Relaxed surfaces of Tl2SnAs2S6 (P-3)

Miller indices refer to the conventional cell with roughly a = 6.7 Å, c = 7.2 Å. A slab's termination, or an adsorbate's site, needn't be the most stable one. Unless it was free, the lattice is the bulk crystal's, which may come from another functional.

A (0001) slab (4 As, 12 S, 2 Sn and 4 Tl atoms), relaxed in r2SCAN+rVV10:
22
Lattice="6.6865 0 0 -3.3432 5.7906 0 0 0 27.0247" pbc="T T F"
Tl 3.343 1.93 7.285
S -0.361 1.944 8.279
S 1.84 4.506 8.279
S -1.479 5.131 8.279
As 0 3.86 9.402
Sn 0 0 9.914
As 3.343 1.93 10.478
S 4.84 0.674 11.586
S 1.507 1.262 11.586
S 3.683 3.855 11.586
Tl 0 3.86 12.682
Tl 3.343 1.93 14.343
S -0.339 1.936 15.439
S 1.837 4.529 15.439
S -1.497 5.117 15.439
As 0 3.86 16.547
Sn 0 0 17.111
As 3.343 1.93 17.623
S 4.822 0.66 18.746
S 1.503 1.284 18.746
S 3.704 3.846 18.746
Tl 0 3.86 19.74

A (0001) slab (6 As, 18 S, 3 Sn and 6 Tl atoms), relaxed in r2SCAN+rVV10 with the first 13 atoms held:
33
Lattice="6.6865 0 0 -3.3432 5.7906 0 0 0 34.174" pbc="T T F"
Tl 0 3.86 12.675
Tl 3.343 1.93 14.349
S -0.31 1.938 15.425
S 1.82 4.553 15.425
S -1.51 5.09 15.425
As 0 3.86 16.553
Sn 0 0 17.087
As 3.343 1.93 17.621
S 4.853 0.701 18.749
S 1.523 1.237 18.749
S 3.653 3.853 18.749
Tl 0 3.86 19.825
Tl 3.343 1.93 21.499
Tl 3.343 1.93 7.285
S -0.361 1.944 8.279
S 1.84 4.506 8.279
S -1.479 5.131 8.279
As 0 3.86 9.402
Sn 0 0 9.914
As 3.343 1.93 10.478
S 4.84 0.674 11.586
S 1.507 1.262 11.586
S 3.683 3.855 11.586
S -0.339 1.936 22.588
S 1.837 4.529 22.588
S -1.497 5.117 22.588
As 0 3.86 23.696
Sn 0 0 24.26
As 3.343 1.93 24.772
S 4.822 0.66 25.895
S 1.503 1.284 25.895
S 3.704 3.846 25.895
Tl 0 3.86 26.889
